Relaxed point defects in AsCaLi (F-43m)

Each is one defect in a periodic cell, named by the atoms that it adds and removes. Nearby atoms may have rearranged, and its site needn't be the most stable one. Unless it was free, the lattice is the bulk crystal's, which may come from another functional.

Ca in place of one As atom (As15Ca17Li16, charge +1, atomic moments summing to 0.8 μB), relaxed in r2SCAN:
48
Lattice="-6.2696 6.2696 -6.2696 6.2696 6.2696 -6.2696 -6.2696 -6.2696 -6.2696" pbc="T T T"
As -3.132 6.28 -15.652
Ca -6.223 6.244 -15.564
Ca -9.533 2.981 -15.513
Li -7.83 1.545 -14.079
Li -1.566 7.84 -14.082
Li -4.695 4.624 -14.026
Ca -3.13 6.246 -12.562
As -6.226 6.275 -12.562
As -3.048 9.486 -12.559
As -6.386 0.014 -12.528
Ca -3.587 0.077 -12.497
Ca -6.322 3.116 -12.511
As -3.103 3.108 -12.525
Li -7.857 -1.514 -11.013
Li -1.526 4.745 -11.017
Li -4.749 1.716 -10.803
Li 1.632 1.687 -10.833
Li 1.646 7.692 -10.835
Li -1.765 10.712 -10.716
Ca -6.144 6.334 -9.619
Ca -9.503 -2.98 -9.544
Ca -2.918 3.071 -9.475
As -3.103 6.258 -9.456
Ca -6.325 0.008 -9.421
As -3.096 0.012 -9.439
As 0.034 3.145 -9.387
Ca -9.288 3.162 -9.387
As -6.285 3.155 -9.378
As 0.015 9.364 -9.373
Ca -0.036 6.228 -9.343
Li -4.561 4.485 -8.042
Li -4.694 -1.489 -7.899
Li 1.612 4.605 -7.913
Li -1.537 1.533 -7.789
Ca 5.774 6.007 -6.461
Ca -6.223 -3.06 -6.299
As -3.132 -3.115 -6.259
As -6.224 -0.04 -6.265
Ca -3.133 -0.019 -6.283
As -3.112 3.089 -6.277
Ca -0.048 3.196 -6.291
Ca -3.239 6.262 -6.306
Ca -6.148 2.882 -6.211
Li 1.645 1.687 -4.858
Li -1.554 -1.528 -4.694
As 0.004 3.171 -3.18
As -3.057 -0.023 -3.058
Li -1.742 1.793 -1.805

Ca in place of one As atom (As15Ca17Li16, charge +3), loosely relaxed in r2SCAN:
48
Lattice="-6.2696 6.2696 -6.2696 6.2696 6.2696 -6.2696 -6.2696 -6.2696 -6.2696" pbc="T T T"
Li -7.796 4.718 -17.105
As -6.185 3.199 -15.628
Ca -3.132 3.192 -15.632
As -3.083 6.19 -15.616
Ca -6.176 6.355 -15.415
Li -7.793 1.692 -14.14
Li -4.586 4.719 -14.015
Ca -6.242 3.235 -12.546
As -3.059 3.192 -12.455
Ca -2.999 6.288 -12.502
As -6.173 6.358 -12.527
As -3.068 9.458 -12.488
Ca -9.122 0.132 -12.404
As -6.246 0.088 -12.444
Ca -3.396 0.254 -12.28
Li -12.096 0.442 -12.095
Li -1.564 4.759 -10.865
Li -7.788 -1.598 -10.844
Li -4.792 1.761 -10.772
Li -7.913 4.604 -10.804
Li 1.718 7.713 -10.789
Ca 2.681 2.723 -9.827
Ca -6.034 6.479 -9.686
As -0.089 3.172 -9.363
As -6.189 -3.091 -9.335
Ca -3.129 -3.09 -9.348
Ca -6.241 -0.009 -9.293
As -3.061 0.083 -9.34
As -6.217 3.196 -9.337
Ca -3.079 3.201 -9.339
Ca -0.003 6.269 -9.256
As -3.084 6.354 -9.339
Li -7.927 1.736 -7.939
Li 1.754 4.633 -7.892
Li -7.803 -4.572 -7.823
Li -4.584 -1.485 -7.814
Li -1.57 1.668 -7.779
Li -4.569 4.757 -7.771
As -3.085 -3.083 -6.344
Ca -0.009 3.27 -6.261
Ca -6.182 -2.884 -6.184
As -6.17 0 -6.175
Ca -2.999 0.03 -6.246
As -3.088 3.194 -6.18
Ca -6.04 2.844 -6.054
Li 1.721 1.745 -4.819
As -3.073 0.043 -3.078
Ca -1.481 -1.482 -1.48

Ca in place of one As atom (As15Ca17Li16, charge +5), loosely relaxed in r2SCAN:
48
Lattice="-6.2696 6.2696 -6.2696 6.2696 6.2696 -6.2696 -6.2696 -6.2696 -6.2696" pbc="T T T"
As -3.178 6.286 -15.709
As -6.24 3.159 -15.647
Li -1.772 1.835 -14.294
Li -7.759 1.617 -14.12
Li -1.572 7.984 -14.1
Li -4.674 4.679 -14.036
Ca -6.321 3.205 -12.553
Ca -0.021 3.354 -12.555
Ca -3.058 6.227 -12.596
As -6.216 6.316 -12.59
As -6.319 0.047 -12.488
As -3.108 3.153 -12.497
As 0.049 6.219 -12.487
Ca -3.544 0.233 -12.29
Ca 0.229 8.996 -12.29
Li -4.481 8.047 -11.189
Li -10.988 1.55 -10.987
Li -7.763 -1.584 -10.918
Li -1.575 4.773 -10.926
Li -4.892 1.79 -10.751
Li -1.779 -1.772 -10.694
Ca -9.515 -2.92 -9.514
Ca -2.925 3.032 -9.497
Ca 3.006 3.013 -9.518
As -6.242 -3.108 -9.375
As -3.109 0.034 -9.375
As 0.01 3.091 -9.444
As -3.108 6.297 -9.375
Ca -6.324 -0.012 -9.331
As -6.266 3.248 -9.286
Ca -0.016 6.219 -9.318
As 3.256 6.262 -9.277
Ca -3.263 -3.26 -9.174
Ca -0.023 -0.022 -9.19
Li -4.443 4.515 -8.023
Li -4.673 -1.489 -7.856
Li -1.573 1.601 -7.759
Li 1.72 4.706 -7.835
Ca -3.059 -0.06 -6.296
Ca -0.022 3.223 -6.322
As 3.25 3.258 -6.272
Ca -2.909 6.254 -6.28
As -3.178 -3.175 -6.247
As -3.11 3.161 -6.237
Li -1.574 -1.574 -4.553
Li -4.477 1.359 -4.487
Ca 0.225 0.244 -3.548
Ca -1.292 -1.287 -1.293

Ca in place of one As atom (As15Ca17Li16, charge +2, atomic moments summing to 0.3 μB), loosely relaxed in r2SCAN:
48
Lattice="-6.2696 6.2696 -6.2696 6.2696 6.2696 -6.2696 -6.2696 -6.2696 -6.2696" pbc="T T T"
Ca -3.117 3.193 -15.651
Ca -9.354 3.171 -15.609
As -6.184 3.198 -15.618
As -3.037 6.196 -15.569
Ca -6.117 6.36 -15.511
Li -7.799 1.66 -14.071
Li -1.6 1.692 -14.051
Li -1.613 7.999 -14.147
Li -4.585 4.728 -14.023
As -6.16 6.369 -12.552
Ca -6.24 3.262 -12.541
Ca -3.005 6.284 -12.49
As -3.079 9.455 -12.487
Ca -9.254 0.13 -12.372
As -6.292 0.091 -12.43
As -3.102 3.233 -12.446
Ca -3.407 0.289 -12.288
Li -7.779 -1.564 -10.866
Li -1.568 -1.505 -10.867
Li -1.54 4.763 -10.885
Li -4.828 1.751 -10.762
Li 1.705 7.688 -10.793
Ca -9.793 2.725 -9.807
Ca -6.008 6.472 -9.66
Ca -3.063 3.19 -9.351
As -0.064 3.184 -9.351
As -3.057 6.352 -9.359
As -6.18 -3.104 -9.319
Ca -6.241 -0.02 -9.265
As -3.079 0.083 -9.335
As -6.227 3.2 -9.335
Ca -0.013 6.279 -9.246
Li 1.759 4.635 -7.895
Li -4.578 -1.499 -7.801
Li -1.527 1.638 -7.805
Li -4.537 4.75 -7.758
Ca 4.786 4.812 -7.729
As -3.057 -3.051 -6.331
Ca -2.994 0.05 -6.263
Ca -0.005 3.264 -6.259
Ca -6.151 -2.942 -6.159
As -6.167 -0.002 -6.172
As -3.039 3.153 -6.185
Li -6.044 -5.946 -6.043
Ca -5.993 2.897 -6.04
Li 1.722 1.75 -4.809
Li -1.638 -1.628 -4.539
As -3.088 0.04 -3.091

One interstitial Li atom (As36Ca36Li37, charge +1), relaxed in r2SCAN:
109
Lattice="0 -6.2696 12.5391 12.5391 0 6.2696 -6.2696 12.5391 0" pbc="T T T"
Ca -3.115 6.305 0.027
Li 1.564 1.575 1.586
Li -1.561 4.71 1.573
Ca -0.031 0.022 3.135
Ca 3.172 3.12 3.12
As 0.015 3.155 3.124
Ca -0.02 6.302 3.128
As -0.012 9.413 3.137
As 3.12 0.013 3.162
As -3.131 6.266 3.156
Ca -3.174 9.438 3.181
Li 1.677 4.812 4.6
Li 4.728 1.581 4.714
Li -1.581 7.856 4.694
Li 4.706 7.856 4.69
Li 1.558 10.98 4.693
Li 1.523 -1.528 4.76
Li -1.57 1.576 4.796
Ca 0.156 3.29 6.122
Ca 6.314 3.174 6.237
As -0.045 0.045 6.314
Ca 3.154 0.036 6.29
As 6.269 0.013 6.264
Ca 9.393 0.001 6.26
As 12.51 0.024 6.3
As -3.096 3.097 6.31
As 3.168 3.158 6.255
As 9.415 3.158 6.256
Ca -3.111 6.284 6.293
As 0.01 6.292 6.253
Ca 3.176 6.293 6.291
As 6.294 6.285 6.263
As -3.157 9.42 6.282
Ca -0.001 9.415 6.259
As 3.131 9.41 6.267
Ca 6.247 9.383 6.311
Li 4.698 -1.575 7.828
Li -1.57 1.572 7.835
Li 1.478 1.565 7.84
Li 7.828 1.58 7.816
Li -1.577 4.607 7.835
Li 4.737 4.703 7.833
Li -4.711 7.831 7.843
Li 1.555 7.832 7.815
Li 4.681 10.983 7.841
Li 7.836 7.84 7.873
As 0.008 -3.151 9.417
Ca 3.153 -3.154 9.381
As 3.152 -0.01 9.413
Ca 6.263 0.021 9.372
As 9.386 -0.009 9.384
As -0.044 3.092 9.361
Ca 3.162 3.115 9.368
As 6.289 3.132 9.41
Ca 9.427 3.111 9.389
As 3.127 6.245 9.391
Ca 6.3 6.24 9.434
As -3.155 6.283 9.421
Ca -0.023 6.27 9.373
As -0.023 9.377 9.377
Ca 3.156 9.363 9.382
As 6.255 9.414 9.431
Ca 0.147 -0.147 9.553
Ca -3.289 3.283 9.562
Li 7.734 -1.678 10.861
Li -1.566 1.563 10.886
Li 1.526 4.642 10.926
Li 4.707 1.561 10.963
Li 7.875 4.662 11.011
Li -1.576 7.818 10.969
Li 4.697 7.8 10.97
Li 1.668 -1.669 11.072
Li -4.813 4.804 11.082
Ca 9.258 -0.158 12.383
As 9.389 -3.167 12.519
As 6.258 -0.014 12.52
As 3.12 3.124 12.519
As -0.013 6.245 12.527
Ca 3.101 6.223 12.499
As 6.274 6.251 12.544
Ca -0.023 -3.152 12.558
As 3.155 -3.154 12.561
Ca 6.256 -3.172 12.555
As 0.011 -0.006 12.558
Ca 3.155 0.023 12.557
Ca -0.034 3.116 12.56
Ca 6.256 3.112 12.564
As -3.157 3.152 12.574
Ca -3.119 6.285 12.577
Ca 6.234 9.377 12.558
Li 7.849 -4.731 14.091
Li 4.721 -1.566 14.099
Li 10.975 -1.482 14.108
Li 1.575 1.575 14.103
Li 7.933 1.568 14.096
Li -1.582 4.689 14.134
Li 4.681 4.709 14.092
Ca 9.423 -3.154 15.639
As 9.447 0.046 15.631
Ca 6.266 -6.265 15.67
As 6.296 -3.118 15.663
As 3.164 0.029 15.652
Ca 6.271 0.032 15.65
Ca 3.125 3.146 15.673
As 6.248 3.154 15.686
As 3.128 6.27 15.663
Ca 6.238 6.277 15.653
Li 10.963 -4.7 17.248
Li 7.893 -1.524 17.202
